Relaxed structures from a DFT study of one Cr atom on free-standing graphene with a single C vacancy, at 4% biaxial tension

They can include metastable forms and reference structures, such as a clean host or a free molecule. Learned potentials proposed many of the starting structures, and made any amorphous part.

A slab (C71Cr), relaxed in r2SCAN+rVV10:
72
Lattice="15.3176 0 0 -7.6588 13.2655 0 0 0 14" pbc="T T F"
C 7.657 0 6.469
C 2.571 1.486 6.537
C 5.117 1.474 6.481
C 7.657 1.474 6.472
C 10.197 1.474 6.481
C 12.743 1.486 6.537
C 3.834 2.215 6.495
C 6.384 2.213 6.476
C 8.93 2.213 6.475
C 11.479 2.215 6.495
C -1.294 2.278 6.541
C 1.291 2.278 6.541
C -1.295 3.733 6.485
C 1.292 3.733 6.484
C 3.834 3.696 6.481
C 6.383 3.687 6.476
C 8.931 3.686 6.476
C 11.48 3.696 6.481
C -2.568 4.449 6.474
C 2.564 4.449 6.474
C 5.107 4.424 6.475
C 7.657 4.422 6.476
C 10.207 4.424 6.475
C -0.002 4.454 6.479
C -2.559 5.909 6.468
C -0.002 5.914 6.468
C 2.556 5.909 6.468
C 5.104 5.896 6.472
C 7.657 5.893 6.476
C 10.21 5.896 6.472
C -1.279 6.643 6.466
C 1.276 6.643 6.466
C 3.828 6.633 6.469
C 6.38 6.629 6.475
C 8.934 6.629 6.475
C 11.486 6.633 6.469
C -3.822 8.096 6.468
C -1.275 8.108 6.465
C 1.272 8.108 6.465
C 3.818 8.096 6.468
C 6.374 8.095 6.481
C 8.94 8.095 6.481
C -5.092 8.819 6.474
C -2.547 8.838 6.466
C -0.002 8.844 6.465
C 2.543 8.838 6.466
C 5.088 8.819 6.474
C 7.657 8.836 6.495
C -5.074 10.279 6.485
C -2.539 10.309 6.468
C -0.002 10.314 6.465
C 2.536 10.309 6.468
C 5.071 10.279 6.484
C 7.657 10.294 6.537
C -6.335 11.008 6.542
C -3.804 11.039 6.479
C 3.8 11.039 6.479
C 6.33 11.008 6.541
C -1.27 11.051 6.466
C 1.266 11.051 6.466
C -3.781 12.519 6.485
C -1.264 12.526 6.468
C 1.261 12.526 6.468
C 3.777 12.519 6.485
C -5.042 13.246 6.542
C 5.038 13.246 6.541
C -2.525 13.264 6.474
C 2.521 13.264 6.474
C -0.002 1.649 6.646
C -6.233 12.442 6.647
C 6.229 12.441 6.646
Cr 15.315 0.001 7.535
